Relaxed structures from a DFT study of Ta on Pt's site in free-standing monolayer 1T-PtSe2

They can include metastable forms and reference structures, such as a clean host or a free molecule. Learned potentials proposed many of the starting structures, and made any amorphous part.

A slab (Pt24Se50Ta, net moment 1 μB), relaxed in HSE06:
75
Lattice="18.4601 0 0 -9.23 15.9869 0 0 0 19" pbc="T T F"
Se 1.93 1.147 7.958
Se 9.195 13.732 7.96
Se 5.473 1.042 8.132
Se 12.95 1.044 8.115
Se 16.694 1.014 8.127
Se 9.218 1.052 8.11
Se 11.091 4.248 8.11
Se 14.796 4.24 8.115
Se 0.006 4.267 8.106
Se 3.705 4.288 8.1
Se 7.388 4.251 8.102
Se -1.845 7.462 8.113
Se 1.847 7.463 8.124
Se 5.538 7.454 8.11
Se 9.237 7.454 8.102
Se 12.922 7.469 8.109
Se 3.685 10.646 8.124
Se 7.364 10.625 8.1
Se -3.704 10.675 8.12
Se -0.009 10.657 8.122
Se 11.058 10.718 8.132
Se -1.872 13.848 8.12
Se 1.84 13.844 8.114
Se 5.532 13.839 8.106
Se -5.567 13.865 8.126
Pt 3.641 0.001 9.446
Pt 7.359 -0.001 9.413
Pt -1.808 3.16 9.411
Pt 1.864 3.221 9.392
Pt 5.535 3.195 9.405
Pt 9.238 3.187 9.407
Pt 12.945 3.178 9.411
Pt -0.001 6.391 9.417
Pt 3.693 6.4 9.422
Pt 7.389 6.386 9.405
Pt 11.084 6.384 9.407
Pt 14.773 6.382 9.406
Pt -1.859 9.593 9.418
Pt 1.836 9.592 9.427
Pt 5.529 9.579 9.423
Pt 9.224 9.587 9.405
Pt 12.905 9.605 9.413
Pt -3.714 12.796 9.432
Pt -0.013 12.79 9.418
Pt 3.689 12.783 9.417
Pt 7.367 12.753 9.393
Pt 11.044 12.824 9.446
Ta -8.873 15.776 9.413
Pt 1.854 15.979 9.407
Pt 5.584 15.963 9.411
Se 0.055 2.13 10.728
Se 3.688 2.149 10.721
Se 7.383 2.13 10.711
Se 11.088 2.122 10.707
Se 14.802 2.106 10.706
Se -1.845 5.31 10.707
Se 1.845 5.343 10.729
Se 5.547 5.319 10.706
Se 9.239 5.318 10.706
Se 12.931 5.314 10.707
Se -3.712 8.523 10.706
Se -0.016 8.526 10.723
Se 3.681 8.526 10.736
Se 7.391 8.514 10.706
Se 11.071 8.518 10.711
Se -5.578 11.736 10.726
Se -1.862 11.727 10.728
Se 1.833 11.728 10.723
Se 5.52 11.708 10.729
Se 9.207 11.709 10.722
Se -3.728 14.94 10.726
Se -0.013 14.93 10.706
Se 3.704 14.921 10.707
Se 7.407 14.866 10.728
Se -7.238 14.832 11.042

A slab (Pt24Se50Ta, charge -1, net moment 2 μB), relaxed in HSE06:
75
Lattice="18.4601 0 0 -9.23 15.9869 0 0 0 19" pbc="T T F"
Se 1.897 1.134 7.886
Se 5.642 1.133 7.936
Se 9.203 13.742 7.926
Se 9.252 1.069 8.023
Se 12.958 1.059 8.05
Se -0.005 4.269 8.033
Se 3.709 4.286 8.009
Se 7.416 4.273 8.016
Se 11.114 4.261 8.048
Se -1.847 7.464 8.044
Se 1.845 7.465 8.037
Se 5.55 7.46 8.034
Se 9.252 7.455 8.036
Se 7.37 10.634 8.048
Se -3.71 10.672 8.049
Se -0.013 10.66 8.037
Se 3.689 10.652 8.044
Se 5.538 13.847 8.048
Se -1.872 13.859 8.031
Se 1.847 13.857 8.038
Se 16.71 1.004 8.09
Se 14.805 4.242 8.064
Se 12.929 7.473 8.056
Se 11.059 10.715 8.078
Se -5.606 13.859 8.069
Pt 3.605 0.001 9.331
Pt 7.381 0.016 9.308
Pt 1.868 3.22 9.304
Pt 5.555 3.206 9.299
Pt 9.251 3.197 9.33
Pt -3.679 6.387 9.35
Pt 0.003 6.394 9.341
Pt 3.696 6.4 9.332
Pt 7.396 6.394 9.335
Pt -1.858 9.602 9.343
Pt 1.836 9.595 9.341
Pt 9.222 9.586 9.35
Pt -3.718 12.811 9.345
Pt -0.014 12.798 9.33
Pt 3.69 12.786 9.346
Pt 7.366 12.757 9.347
Pt 1.863 15.985 9.339
Pt -1.797 3.156 9.359
Pt 12.955 3.183 9.357
Pt 11.092 6.391 9.352
Pt -5.551 9.613 9.358
Pt 5.528 9.583 9.352
Pt 11.034 12.817 9.405
Ta -8.829 15.749 9.403
Pt 5.587 15.966 9.357
Se 3.713 2.139 10.588
Se 7.39 2.137 10.609
Se 11.092 2.124 10.641
Se -1.832 5.317 10.645
Se 1.856 5.348 10.643
Se 5.542 5.326 10.628
Se 9.24 5.324 10.639
Se -3.701 8.533 10.644
Se -0.009 8.533 10.644
Se 7.382 8.522 10.65
Se -1.859 11.74 10.642
Se 1.828 11.729 10.639
Se -0.01 14.926 10.632
Se 3.706 14.913 10.649
Se -3.73 14.978 10.592
Se 0.075 2.136 10.667
Se 14.809 2.105 10.654
Se 12.94 5.321 10.657
Se 3.675 8.526 10.651
Se 11.072 8.525 10.657
Se 5.504 11.704 10.67
Se 9.195 11.697 10.68
Se -5.565 11.751 10.661
Se 7.399 14.874 10.676
Se -7.398 14.728 11.114

A slab (Pt24Se50Ta, charge +1), relaxed in rev-vdW-DF2:
75
Lattice="18.5935 0 0 -9.2967 16.1024 0 0 0 19" pbc="T T F"
Se 9.343 13.817 7.863
Se 1.844 1.072 8.076
Se 5.493 1.042 8.2
Se 16.8 0.98 8.202
Se 9.277 1.059 8.179
Se 13.044 1.051 8.199
Se -0.004 4.273 8.16
Se 3.714 4.306 8.151
Se 7.426 4.287 8.162
Se 11.166 4.283 8.173
Se 14.905 4.264 8.188
Se -1.852 7.51 8.183
Se 1.859 7.52 8.177
Se 5.574 7.542 8.176
Se 9.303 7.525 8.154
Se 13.028 7.522 8.178
Se -3.714 10.746 8.191
Se 0.001 10.736 8.196
Se 3.723 10.75 8.182
Se 7.445 10.784 8.16
Se 11.164 10.788 8.174
Se -1.877 13.94 8.198
Se 1.863 13.945 8.198
Se -5.581 13.96 8.175
Se 5.586 13.981 8.174
Pt 7.4 -0.001 9.503
Pt 11.154 0 9.506
Pt -1.821 3.154 9.5
Pt 1.855 3.199 9.462
Pt 5.562 3.214 9.485
Pt 9.292 3.217 9.491
Pt 13.028 3.209 9.506
Pt -3.707 6.421 9.5
Pt 0.004 6.424 9.495
Pt 3.719 6.443 9.494
Pt 7.438 6.445 9.481
Pt 11.161 6.438 9.488
Pt -5.585 9.673 9.501
Pt -1.859 9.656 9.512
Pt 1.865 9.664 9.509
Pt 5.597 9.693 9.497
Pt 9.303 9.676 9.476
Pt -7.465 12.929 9.5
Pt -3.734 12.884 9.525
Pt -0.004 12.884 9.52
Pt 3.732 12.893 9.515
Pt 7.487 12.94 9.47
Ta 9.523 15.705 9.501
Pt -5.652 16.088 9.531
Pt 5.598 16.095 9.539
Se 0.048 2.042 10.798
Se 14.894 2.141 10.841
Se 3.693 2.153 10.827
Se 7.423 2.151 10.818
Se 11.151 2.15 10.823
Se -1.848 5.326 10.812
Se 1.865 5.332 10.801
Se 5.586 5.359 10.803
Se 9.296 5.367 10.804
Se 13.015 5.359 10.818
Se -3.732 8.581 10.823
Se 0.005 8.573 10.828
Se 3.742 8.598 10.821
Se 7.46 8.596 10.803
Se 11.144 8.589 10.809
Se -5.628 11.828 10.827
Se -1.871 11.809 10.846
Se 1.871 11.815 10.838
Se 9.294 11.814 10.826
Se 5.648 11.866 10.801
Se -3.764 15.047 10.841
Se -0.021 15.047 10.824
Se 3.711 15.039 10.85
Se 7.443 15.041 10.927
Se -7.341 14.92 11.137

A slab (Pt24Se50Ta, net moment 1 μB), relaxed in rev-vdW-DF2:
75
Lattice="18.5935 0 0 -9.2967 16.1024 0 0 0 19" pbc="T T F"
Se 1.939 1.136 7.918
Se 9.283 13.856 7.918
Se 16.851 1.006 8.123
Se 5.51 1.056 8.129
Se 9.288 1.063 8.108
Se 13.053 1.053 8.112
Se 0.007 4.298 8.096
Se 3.722 4.318 8.109
Se 7.438 4.288 8.108
Se 11.174 4.284 8.108
Se 14.911 4.272 8.111
Se -1.851 7.518 8.113
Se 1.863 7.52 8.129
Se 5.575 7.516 8.124
Se 9.302 7.516 8.108
Se 13.02 7.527 8.108
Se -0.005 10.738 8.126
Se 3.716 10.729 8.13
Se 7.418 10.72 8.109
Se -3.726 10.754 8.112
Se 11.137 10.801 8.129
Se 1.861 13.947 8.113
Se 5.578 13.948 8.097
Se -5.611 13.975 8.101
Se -1.88 13.953 8.112
Pt 7.412 0.004 9.429
Pt -1.811 3.173 9.424
Pt 1.873 3.234 9.412
Pt 5.571 3.22 9.43
Pt 9.307 3.214 9.43
Pt 13.044 3.204 9.43
Pt -3.709 6.429 9.426
Pt 0.002 6.434 9.439
Pt 7.442 6.438 9.436
Pt 11.167 6.435 9.43
Pt -1.871 9.668 9.439
Pt 9.294 9.667 9.431
Pt 13 9.682 9.429
Pt -3.736 12.892 9.443
Pt -0.011 12.889 9.439
Pt 3.726 12.883 9.44
Pt 7.432 12.863 9.413
Ta -8.88 15.861 9.382
Pt 1.874 16.1 9.427
Pt 5.644 16.085 9.424
Pt 3.65 0.001 9.454
Pt 3.718 6.445 9.454
Pt 1.853 9.665 9.454
Pt 5.574 9.66 9.454
Pt -7.472 12.94 9.454
Se 0.053 2.095 10.749
Se 11.173 2.142 10.75
Se 14.918 2.122 10.745
Se -1.855 5.339 10.746
Se 13.028 5.355 10.75
Se -3.739 8.589 10.746
Se -0.011 15.046 10.746
Se 3.745 15.04 10.746
Se 7.509 15.009 10.749
Se 7.438 2.148 10.755
Se 3.71 2.158 10.768
Se 1.854 5.38 10.78
Se 5.588 5.357 10.759
Se 9.31 5.36 10.752
Se -0.013 8.586 10.77
Se 3.71 8.593 10.788
Se 7.451 8.584 10.76
Se 11.155 8.587 10.755
Se -5.621 11.833 10.755
Se -1.871 11.815 10.775
Se 1.854 11.821 10.77
Se 5.564 11.806 10.781
Se 9.284 11.811 10.768
Se -3.762 15.054 10.755
Se -7.296 14.946 11.082

A slab (Pt24Se50Ta, charge -1), relaxed in r2SCAN+rVV10:
75
Lattice="18.4222 0 0 -9.2111 15.9541 0 0 0 19" pbc="T T F"
Se 16.431 0.983 7.875
Se 12.933 1.05 8.299
Se 1.79 1.105 8.289
Se 5.504 1.06 8.302
Se 9.222 1.053 8.305
Se 7.377 4.243 8.294
Se 11.072 4.247 8.298
Se -0.01 4.26 8.341
Se 3.696 4.262 8.288
Se -1.843 7.449 8.326
Se 1.832 7.44 8.305
Se 5.534 7.429 8.281
Se 9.224 7.434 8.298
Se 12.909 7.434 8.312
Se -3.7 10.644 8.307
Se -0.011 10.64 8.306
Se 3.683 10.634 8.286
Se 7.371 10.6 8.267
Se 11.039 10.652 8.297
Se -5.571 13.845 8.298
Se -1.859 13.833 8.294
Se 1.841 13.82 8.293
Se 5.524 13.796 8.269
Se 9.164 13.846 8.283
Se 14.802 4.239 8.352
Pt 3.621 0.017 9.614
Pt 7.354 0.003 9.62
Ta 18.008 0.243 9.609
Pt 16.625 3.101 9.636
Pt 5.52 3.188 9.619
Pt 9.224 3.182 9.622
Pt 12.921 3.179 9.628
Pt 3.685 6.381 9.619
Pt 7.375 6.372 9.614
Pt 11.067 6.371 9.631
Pt -1.854 9.584 9.634
Pt 1.837 9.578 9.623
Pt 5.525 9.559 9.604
Pt 9.208 9.571 9.616
Pt 12.883 9.585 9.628
Pt 3.683 12.75 9.616
Pt 7.353 12.74 9.622
Pt -3.714 12.78 9.615
Pt -0.012 12.77 9.619
Pt 11.009 12.798 9.617
Pt 1.866 15.949 9.617
Pt 5.58 15.938 9.58
Pt 1.847 3.211 9.655
Pt -3.669 6.378 9.653
Pt -0.003 6.388 9.652
Se 7.368 2.128 10.943
Se 11.07 2.118 10.946
Se 14.776 2.076 10.939
Se 5.529 5.317 10.939
Se 9.217 5.308 10.943
Se 3.681 8.512 10.938
Se 7.364 8.5 10.934
Se 11.05 8.509 10.945
Se -5.554 11.725 10.944
Se -1.863 11.722 10.944
Se 5.52 11.673 10.932
Se 9.204 11.693 10.943
Se -7.479 14.946 10.909
Se -3.723 14.91 10.93
Se 0.004 14.899 10.938
Se 3.741 14.898 10.915
Se 3.69 2.124 10.956
Se 1.855 5.332 10.961
Se 12.909 5.299 10.959
Se -1.833 5.413 11.03
Se -3.691 8.518 10.962
Se -0.009 8.524 10.964
Se 1.829 11.71 10.952
Se 0.022 2.203 11.125
Se 7.291 14.827 11.087

A slab (Pt24Se50Ta, charge -1, net moment 2 μB), relaxed in rev-vdW-DF2:
75
Lattice="18.5935 0 0 -9.2967 16.1024 0 0 0 19" pbc="T T F"
Se 16.603 1.055 7.868
Se 1.79 1.098 8.276
Se 5.551 1.066 8.286
Se 9.31 1.062 8.291
Se 13.064 1.058 8.295
Se -0.003 4.287 8.297
Se 3.727 4.292 8.264
Se 7.441 4.281 8.274
Se 11.173 4.286 8.279
Se 14.928 4.267 8.324
Se -1.861 7.517 8.29
Se 1.849 7.504 8.268
Se 5.588 7.499 8.252
Se 9.309 7.511 8.274
Se 13.03 7.505 8.292
Se -3.736 10.747 8.287
Se -0.011 10.741 8.284
Se 3.722 10.741 8.257
Se 7.443 10.719 8.252
Se 11.141 10.764 8.281
Se 5.584 13.938 8.262
Se -5.624 13.978 8.286
Se -1.878 13.961 8.28
Se 1.858 13.951 8.277
Se 9.243 14.004 8.277
Pt 3.65 0.018 9.604
Pt 7.422 0.003 9.606
Pt 14.952 0.002 9.578
Ta 18.163 0.262 9.61
Pt 16.779 3.115 9.604
Pt 1.859 3.233 9.631
Pt 5.57 3.216 9.601
Pt 9.309 3.212 9.607
Pt 13.034 3.21 9.616
Pt -3.702 6.43 9.622
Pt 0.002 6.442 9.61
Pt 3.719 6.438 9.587
Pt 7.444 6.434 9.59
Pt 11.169 6.433 9.61
Pt -1.871 9.671 9.607
Pt 1.855 9.665 9.594
Pt 5.578 9.654 9.578
Pt 9.294 9.667 9.598
Pt 13.002 9.676 9.61
Pt -3.749 12.899 9.602
Pt -0.012 12.888 9.602
Pt 3.718 12.868 9.597
Pt 7.424 12.868 9.614
Pt 11.107 12.928 9.606
Pt 1.886 16.097 9.606
Se 3.72 2.147 10.942
Se 7.433 2.149 10.927
Se 11.172 2.138 10.937
Se 14.914 2.11 10.943
Se 1.872 5.379 10.93
Se 5.579 5.37 10.915
Se 9.301 5.362 10.923
Se 13.028 5.356 10.942
Se -3.72 8.587 10.935
Se -0.014 8.587 10.932
Se 3.716 8.588 10.904
Se 7.432 8.582 10.911
Se 11.15 8.591 10.926
Se -5.609 11.836 10.93
Se -1.88 11.825 10.928
Se 1.851 11.818 10.932
Se 5.572 11.783 10.916
Se 9.291 11.806 10.934
Se 0.006 15.037 10.923
Se 3.775 15.027 10.902
Se -7.563 15.101 10.897
Se -3.758 15.05 10.919
Se -1.838 5.404 10.958
Se 0.017 2.222 11.132
Se 7.37 14.977 11.098
